Relaxed structures: amorphous Al56Hf22Zr22 oxynitride with 11% N

A learned potential made each cell by melting and quenching, and DFT then relaxed it at 0 K.

A cell of the glass, with its volume free (Al21Hf8N7O55Zr9), relaxed in r2SCAN+rVV10:
100
Lattice="10.4173 0 0 0 10.4173 0 0 0 10.4173" pbc="T T T"
O 1.074 1.99 0.06
O 4.959 0.384 0.244
Al 5.385 9.113 0.157
Hf 4.025 4.467 0.282
O 7.321 6.532 0.259
Zr 2.947 0.937 0.419
O 8.887 1.009 0.522
Al 5.686 1.998 0.52
O 3.644 8.65 0.799
O 8.805 3.717 0.863
O 9.202 8.257 0.946
O 5.899 3.91 1.136
Al 0.087 0.985 1.181
O 0.817 5.351 1.188
O 4.505 6.205 1.423
Al 0.273 7.188 1.522
O 1.37 10.258 1.548
O 6.271 8.809 1.664
Al 8.246 2.202 1.877
O 6.625 1.433 2.023
Al 9.772 4.6 2.097
Hf 7.773 7.464 2.182
O 3.513 4.043 2.293
Al 3.75 7.595 2.287
O 3.428 1.197 2.385
O 1.928 7.351 2.352
O 9.463 6.306 2.561
O 9.748 1.496 2.742
Al 5.183 5.257 2.854
Hf 1.993 5.294 3.041
O 6.81 5.924 3.113
O 8.358 3.694 3.231
O 0.517 3.847 3.228
O 4.286 9.092 3.321
Hf 6.283 10.065 3.34
Zr 2.26 10.142 3.48
N 7.943 8.801 3.738
Zr 3.903 2.606 3.818
O 0.354 9.369 3.899
N 4.071 6.431 3.98
O 7.752 0.91 4.403
N 5.548 3.948 4.365
Al 7.343 4.752 4.388
Al 9.17 10.082 4.42
Hf 9.662 2.691 4.532
O 5.135 1.054 4.585
O 1.11 6.25 4.577
O 2.234 1.364 4.682
N 2.76 3.963 4.931
Al 4.283 8.099 4.943
O 2.561 8.695 4.925
O 6.019 8.762 5.326
Al 4.219 5.133 5.371
O 9.978 0.935 5.549
O 8.173 6.062 5.5
Zr 0.747 8.063 5.475
Al 7.739 7.89 5.58
Zr 6.536 1.948 5.694
O 8.006 3.482 5.708
Al 1.501 5.148 5.904
O 9.279 8.94 5.948
Al 1.826 2.588 5.951
N 0.264 3.738 5.987
O 5.424 5.619 6.644
O 2.959 5.747 6.687
O 4.123 8.272 6.786
O 0.436 6.326 6.942
O 1.239 9.555 6.908
Hf 9.235 4.897 7.036
Al 10.109 10.405 7.123
O 7.068 0.653 7.201
O 5.238 2.828 7.194
O 7.364 7.902 7.409
Zr 5.892 9.303 7.498
O 4.233 0.253 7.648
N 2.216 2.279 7.656
Al 5.979 4.332 7.668
Al 2.837 9.461 7.675
O 9.821 1.538 8.147
Al 3.922 1.982 8.125
Zr 4.14 6.564 8.14
O 7.642 4.336 8.177
O 2.442 7.755 8.505
O 9.372 9.577 8.569
O 0.188 4.201 8.67
Al 0.789 2.53 8.754
O 9.253 6.286 8.819
Zr 0.941 6.069 8.998
Hf 8.12 0.872 9.087
O 5.076 8.129 9.105
O 5.384 5.04 9.188
O 2.354 10.092 9.343
O 2.85 5.454 9.445
Zr 8.429 8.006 9.394
O 6.945 9.606 9.499
O 6.928 2.377 9.731
N 4.009 2.557 9.974
Al 2.283 8.538 10.122
Hf 7.335 4.606 10.214
O 0.842 7.625 10.327

A cell of the glass, with its volume free (Al21Hf9N7O55Zr8), relaxed in r2SCAN+rVV10:
100
Lattice="10.5731 0 0 0 10.5731 0 0 0 10.5731" pbc="T T T"
N 1.668 3.591 0.02
Al 9.953 6.874 0.327
O 4.182 10.232 0.259
Hf 3.998 8.178 0.447
O 6.589 1.358 0.546
Zr 5.332 3.168 0.538
O 5.885 7.383 0.66
O 9.045 1.782 0.863
Al 2.785 4.846 0.875
Hf 10.457 3.387 1.062
N 6.769 4.464 1.211
O 9.288 5.343 1.17
Hf 0.792 10.086 1.167
N 3.247 6.573 1.522
O 0.977 1.614 1.728
Al 6.723 8.642 1.681
Al 7.758 1.053 1.802
N 0.023 7.884 1.759
O 2.5 9.124 1.772
O 4.556 1.695 1.97
Al 3.979 10.518 2.022
O 1.268 5.046 2.111
O 3.92 4.158 2.194
O 5.149 9.212 2.303
O 7.946 7.532 2.457
O 7.888 9.957 2.5
Hf 7.689 5.498 2.643
Hf 1.655 7.211 2.757
Al 9.296 8.69 2.806
Al 4.255 5.806 2.938
O 10.348 10.305 2.921
O 10.097 3.247 3.277
O 2.868 0.54 3.354
O 7.568 1.617 3.448
O 5.878 6.145 3.521
Hf 3.838 2.567 3.638
Zr 0.654 1.453 3.737
Al 0.825 4.418 3.684
O 1.94 3.155 4.196
Al 8.318 0.115 4.281
O 8.018 4.426 4.255
O 3.143 6.311 4.255
O 5.242 3.562 4.439
O 0.297 5.918 4.372
Al 8.395 2.76 4.549
O 1.453 8.323 4.516
O 9.168 8.999 4.616
O 9.516 1.347 4.938
Al 3.016 10.534 5.009
Al 6.354 6.496 5.187
O 1.353 0.373 5.434
O 3.938 1.403 5.454
O 8.092 6.734 5.464
O 3.668 9.012 5.452
Al 2.807 7.429 5.615
O 6.093 8.168 5.608
Zr 0.314 9.295 5.915
O 7.567 10.325 5.852
Al 5.953 3.679 5.991
O 7.324 2.552 6.112
Hf 9.952 6.304 6.072
Al 7.799 8.49 6.13
O 5.89 5.374 6.398
O 1.25 7.361 6.781
O 10.209 4.679 7.009
O 9.393 8.205 7.003
Al 7.233 1.013 7.056
O 3.885 7.079 7.106
Zr 4.962 8.988 7.134
O 4.729 3.459 7.302
Zr 3.814 1.645 7.481
N 5.556 0.467 7.645
O 3.092 10.235 7.644
O 7.147 8.592 7.925
O 0.339 9.866 7.905
Hf 4.566 5.326 8.126
O 1.946 2.404 8.198
O 2.449 5.333 8.26
Al 1.722 6.922 8.517
N 8.193 0.737 8.607
Zr 0.758 4.088 8.642
Hf 8.969 9.437 8.808
Al 1.851 9.861 8.8
O 6.291 6.019 8.968
O 5.025 8.554 9.165
O 6.862 3.229 9.456
O 2.326 8.27 9.487
O 4.173 1.901 9.644
O 0.436 6.262 9.561
Al 6.683 7.702 9.57
Zr 5.797 0.116 9.697
N 9.553 3.612 9.696
Al 8.345 2.149 9.755
Al 2.402 2.053 9.941
O 8.457 7.103 9.907
O 1.733 0.438 10.121
O 4.2 4.641 10.138
Zr 7.801 4.958 10.053
O 10.061 9.497 10.405
O 7.204 9.336 10.5

A cell of the glass, with its volume free (Al22Hf8N6O56Zr8), relaxed in r2SCAN+rVV10:
100
Lattice="10.6369 0 0 0 10.6369 0 0 0 10.6369" pbc="T T T"
Al 7.518 9.878 0.032
N 2.9 2.656 0.151
Hf 9.194 4.432 0.392
O 8.258 8.35 0.454
O 6.597 0.786 0.577
O 3.8 7.368 0.594
O 9.101 0.18 0.711
O 1.234 0.465 0.737
Al 4.576 3.207 0.662
Al 10.555 9.779 0.676
O 9.977 6.212 1.131
Al 5.383 8.09 1.117
O 3.852 10.573 1.289
Zr 1.2 2.548 1.467
Zr 8.224 1.764 1.584
O 4.642 4.697 1.601
Hf 2.96 5.799 1.749
O 9.871 2.894 1.873
O 7.677 4.273 1.893
Al 5.541 0.469 2.009
O 6.377 6.869 1.978
O 4.778 2.202 2.194
N 0.599 8.93 2.237
O 5.887 9.329 2.312
O 1.995 4.106 2.432
Al 10.58 7.138 2.487
Hf 2.293 10.217 2.493
Zr 6.215 5.038 2.918
O 6.974 1.145 3.087
O 1.348 6.308 3.147
O 8.494 9.658 3.128
N 2.057 1.458 3.285
O 3.895 6.584 3.328
Hf 7.307 8.052 3.431
Al 3.727 2.258 3.722
O 9.334 7.489 3.652
Al 10.162 9.29 3.722
O 10.125 0.527 3.961
O 3.375 9.449 3.965
Al 1.545 4.629 4.175
Al 0.649 1.752 4.473
Hf 8.079 0.335 4.604
O 0.269 3.488 4.579
O 6.3 3.766 4.622
O 6.862 6.305 4.553
Hf 2.639 7.527 4.583
O 3.162 3.656 4.662
O 4.839 1.373 4.781
O 0.794 8.636 4.94
O 6.632 9.199 4.958
O 8.268 2.253 5.271
Al 6.247 2.263 5.636
Hf 4.639 10.026 5.646
N 2.009 5.78 5.668
Al 6.892 4.977 5.807
O 4.064 7.906 5.889
O 9.112 9.655 5.98
Al 3.409 4.648 6.092
O 0.531 1.561 6.225
O 5.001 5.317 6.21
O 6.693 0.614 6.269
O 8.695 4.938 6.258
Al 10.49 8.661 6.42
Zr 9.64 3.141 6.525
O 3.138 0.163 6.567
Zr 5.57 7.14 7.127
O 10.21 7.054 7.131
Al 1.591 0.571 7.173
Al 1.021 6.018 7.184
O 5.955 2.931 7.294
Zr 7.466 9.637 7.296
O 7.647 7.641 7.404
N 5.461 9.198 7.475
O 0.865 9.613 7.513
O 0.525 4.387 7.7
O 6.827 5.376 7.667
Al 8.578 6.12 7.673
O 3.428 4.08 7.794
O 8.555 2.45 7.976
Al 5.257 4.42 8.18
O 2.029 7.008 8.354
O 1.764 1.554 8.637
O 4.74 6.265 8.752
Al 1.46 8.634 8.858
Hf 6.861 1.985 8.999
O 7.637 10.622 9.01
Zr 1.883 3.635 9.123
Al 4.842 9.655 9.065
O 4.826 0.789 9.24
O 3.071 9.311 9.321
O 8.987 5.876 9.433
Al 3.291 6.679 9.609
O 5.509 3.49 9.784
N 0.147 8.536 10.024
Zr 2.994 0.752 10.094
O 5.869 8.958 10.299
O 8.055 2.834 10.45
O 0.315 3.635 10.433
O 2.515 5.307 10.369
Al 9.484 7.345 10.402

A cell of the glass, with its volume free (Al21Hf8N7O53Zr8), relaxed in r2SCAN+rVV10:
97
Lattice="10.3111 0 0 0 10.3111 0 0 0 10.3111" pbc="T T T"
O 2.382 10 0.232
Zr 3.115 3.894 0.413
O 4.261 8.2 0.443
O 6.556 6.551 0.514
Al 3.512 1.182 0.55
N 9.339 6.106 0.726
O 7.617 3.94 0.84
Al 9.352 4.237 0.926
O 4.436 5.295 0.887
N 6.957 0.988 1.13
O 4.702 2.591 1.057
O 8.389 8.883 1.098
O 2.134 2.166 1.199
O 1.105 7.749 1.192
O 10.301 0.563 1.289
O 1.703 5.03 1.431
Zr 5.584 9.68 1.639
Zr 6.304 3.128 2.123
O 10.183 3.281 2.116
Hf 2.559 8.828 2.171
N 3.87 0.244 2.31
Al 6.482 6.293 2.263
Hf 9.667 7.52 2.262
Al 0.831 1.789 2.367
Zr 8.499 0.384 2.476
O 5.958 7.899 2.777
O 8.065 6.537 3.222
Hf 1.185 4.444 3.312
O 3.397 7.538 3.326
N 6.153 4.882 3.384
O 7.639 2.22 3.456
O 0.603 6.387 3.623
O 6.608 10.178 3.565
Al 3.576 1.465 3.749
O 2.02 2.397 3.695
N 8.929 8.958 3.661
O 10.03 1.143 3.784
O 1.362 9.093 3.772
O 4.894 2.712 3.997
O 2.932 5.062 4.121
Hf 7.13 8.269 4.4
O 9.777 4.066 4.457
Hf 7.909 5.079 4.776
Zr 2.137 7.139 4.83
Zr 4.717 4.924 4.913
O 4.376 0.455 4.983
Zr 6.337 1.509 4.964
Hf 10.155 9.627 5.166
Hf 9.427 2.374 5.448
O 8.257 0.651 5.724
N 7.389 3.337 5.882
N 6.656 6.487 5.87
O 9.235 5.992 6.045
O 3.944 6.744 5.99
O 6.092 9.011 6.077
O 0.534 0.997 6.218
O 1.009 8.302 6.212
O 8.589 8.589 6.446
O 1.8 5.708 6.474
Al 4.527 0.028 6.68
O 4.079 4.196 6.792
Al 5.278 7.513 6.921
O 3.37 1.43 7.036
Al 0.211 5.32 7.004
Al 7.433 9.933 6.972
O 6.04 0.957 7.053
O 10.255 3.543 7.067
Al 8.141 6.846 7.151
Al 1.719 1.021 7.518
Al 3.273 5.703 7.569
Al 7.228 3.643 7.714
O 4.394 8.934 7.755
Al 4.135 2.801 7.876
Al 0.969 8.242 8.015
O 2.02 9.752 8.12
O 7.828 5.193 8.264
O 0.046 6.582 8.284
O 4.812 6.446 8.396
O 8.235 2.439 8.604
O 5.747 3.111 8.556
Al 9.931 2.865 8.669
O 7.603 10.105 8.739
O 7.822 7.539 8.794
O 0.65 1.489 8.888
O 2.293 7.504 9.009
O 2.517 4.973 9.063
O 10.174 9.105 9.235
O 3.273 2.362 9.327
Al 3.366 9.021 9.258
Zr 6.528 1.376 9.498
Al 8.491 8.899 9.653
O 0.02 4.105 9.78
Al 7.91 6.053 9.823
O 4.835 0.226 9.941
Al 0.747 0.134 10.03
Hf 1.019 6.16 10.098
Al 4.891 6.614 10.175

A cell of the glass, with its volume free (Al21Hf8N7O55Zr9), relaxed in r2SCAN+rVV10:
100
Lattice="10.5627 0 0 0 10.5627 0 0 0 10.5627" pbc="T T T"
Hf 10.102 1.267 0.249
O 4.982 4.408 0.289
Zr 5.62 6.506 0.258
Al 2.369 6.93 0.344
N 3.991 7.866 0.306
O 0.239 9.629 0.321
Al 10.409 7.822 0.741
Al 7.331 0.716 0.841
O 10.386 5.895 0.824
O 6.97 8.115 0.78
N 10.342 3.236 0.879
O 4.154 1.703 1.149
Al 5.49 2.91 1.069
O 1.399 0.987 1.204
Al 2.507 2.318 1.263
O 7.988 5.219 1.415
O 1.487 7.988 1.692
Al 1.429 9.829 1.702
O 8.845 1.036 1.83
Al 9.624 4.597 1.895
O 2.793 5.92 1.928
O 9.313 8.12 2.138
Al 4.465 0.319 2.213
O 5.385 6.441 2.245
N 6.259 10.543 2.185
O 3.139 9.741 2.265
Hf 3.675 7.745 2.603
N 6.222 3.083 2.688
Zr 7.181 8.656 2.708
O 2.394 3.154 2.777
Hf 6.582 5.006 3.121
O 0.437 10.167 3.198
Al 9.344 0.866 3.552
O 9.667 4.749 3.634
Zr 2.81 4.884 3.631
Al 10.013 8.737 3.616
O 4.005 1.055 3.797
O 5.225 8.396 3.773
O 7.521 6.942 3.937
O 8.586 9.766 3.948
Hf 6.037 1.625 4.168
O 0.08 1.947 4.247
O 4.69 4.893 4.263
O 2.748 7.01 4.362
Zr 2.039 0.891 4.48
O 8.025 1.471 4.635
Al 10.392 3.615 4.768
O 7.224 4.528 4.971
O 1.443 4.319 5.11
O 10.155 7.792 5.076
O 1.956 9.676 5.266
O 6.074 10.371 5.274
Zr 8.53 6.077 5.456
Hf 5.743 8.444 5.714
Al 7.795 0.049 5.823
O 5.446 2.455 5.85
Zr 2.234 7.938 6.11
O 9.525 4.221 6.222
Zr 5.476 4.358 6.16
O 7.697 8.778 6.234
O 2.222 1.619 6.27
O 6.462 6.41 6.459
Al 9.478 8.652 6.563
O 9.445 10.462 6.658
Al 1.803 4.644 6.812
N 4.074 8.346 6.916
O 3.554 4.667 6.951
O 1.295 6.291 7.175
O 9.091 6.929 7.243
O 7.372 0.968 7.351
O 0.371 8.616 7.667
Al 9.793 3.731 7.876
N 1.07 3.491 8.062
O 5.925 3.876 8.114
Al 8.969 0.737 8.223
Zr 2.152 1.586 8.224
Al 6.453 6.576 8.185
Al 0.005 6.899 8.316
Hf 6.033 1.769 8.542
O 4.032 2.26 8.468
O 9.072 2.441 8.775
O 4.816 6.247 8.838
O 6.454 8.244 8.792
O 0.288 0.62 8.879
O 2.572 10.029 8.909
Zr 3.978 4.319 9.035
O 9.834 5.21 8.993
Hf 4.335 8.914 8.951
O 5.271 0.018 9.12
Al 0.921 9.442 9.183
O 7.216 5.821 9.542
O 1.077 7.579 9.758
O 2.476 5.48 9.91
O 9.144 7.623 9.924
Al 7.763 8.808 9.881
N 8.318 10.56 9.928
Hf 0.86 4.304 10.09
O 2.38 2.942 10.198
Al 8.723 5.88 10.372
O 6.579 2.087 10.514

A cell of the glass, with its volume free (Al21Hf9N7O55Zr8), relaxed in r2SCAN+rVV10:
100
Lattice="10.5793 0 0 0 10.5793 0 0 0 10.5793" pbc="T T T"
O 2.952 7.831 0.014
Al 1.242 4.685 0.263
O 8.259 6.11 0.253
Zr 4.643 0.803 0.564
O 0.487 9.838 0.67
O 6.068 4.389 0.862
O 7.286 2.257 1.011
Al 9.03 3.105 1.017
Al 0.448 8.068 1.135
O 0.197 3.638 1.211
Hf 6.554 6.375 1.17
O 9.633 1.446 1.283
O 1.188 6.174 1.272
Al 7.984 0.47 1.411
Al 2.063 10.235 1.418
O 6.953 8.274 1.611
Al 2.828 7.086 1.729
O 6.283 0.208 1.794
O 4.473 2.284 1.911
Al 6.014 3.08 2.068
N 3.809 10.241 2.087
O 9.786 7.561 2.244
O 1.685 1.163 2.417
O 4.541 7.493 2.425
N 1.78 8.523 2.412
Al 0.427 2.378 2.614
O 8.745 3.861 2.591
O 3.093 5.64 2.818
Al 8.249 8.226 2.824
O 8.616 10.033 2.769
Zr 5.481 9.31 2.924
Hf 10.037 5.535 2.954
O 7.981 6.323 3.142
O 1.005 3.877 3.506
Hf 3.406 1.006 3.658
O 6.369 3.079 3.77
O 9.925 1.743 3.89
Al 2.591 4.36 3.926
O 5.624 5.72 4.078
Al 4.043 6.547 4.085
O 7.018 8.396 4.248
Al 9.184 0.19 4.265
O 3.6 2.944 4.32
O 0.638 6.564 4.45
Zr 1.439 8.578 4.36
Zr 8.342 3.069 4.568
N 4.888 10.474 4.636
Al 7.018 6.66 4.673
O 9.526 4.721 4.795
O 3.351 7.96 5.037
O 10.045 9.348 4.961
O 2.276 10.383 4.961
N 7.887 0.992 5.317
Hf 5.143 3.983 5.321
O 3.418 5.249 5.257
Al 6.155 0.629 5.683
O 7.151 4.165 5.881
O 8.362 6.739 5.901
Zr 0.087 5.56 6.197
O 5.459 2.148 6.306
O 5.97 6.346 6.482
Zr 3.792 9.651 6.493
Hf 9.226 8.432 6.629
O 9.427 2.696 6.756
Al 8.498 1.274 7.042
Al 7.496 5.429 7.029
O 1.181 4.072 7.142
O 5.883 10.137 7.12
N 0.197 7.354 7.303
O 4.155 3.946 7.516
O 8.895 10.211 7.521
O 3.297 1.019 7.615
O 9.122 5.17 7.692
Al 4.551 2.201 7.795
O 1.854 9.586 7.796
Zr 4.837 6.237 8.104
N 4.079 8.197 8.067
Al 2.558 4.329 8.206
O 2.758 6.042 8.202
O 7.4 1.528 8.44
O 8.031 7.99 8.389
Zr 10.325 3.221 8.47
O 6.59 4.889 8.538
Hf 1.848 7.797 8.647
Al 1.98 0.534 8.733
Hf 7.205 9.92 8.764
N 0.374 1.37 9.072
Hf 9.366 6.536 9.266
O 5.088 2.172 9.482
O 0.208 5.108 9.498
Hf 6.795 3.253 9.672
O 8.792 3.409 9.877
O 2.394 3.812 9.851
Al 4.488 8.396 9.862
O 0.214 7.753 9.957
O 5.555 9.78 9.983
O 5.438 6.885 10.078
O 2.786 0.236 10.326
Al 10.12 0.457 10.41
O 8.425 10.377 10.373
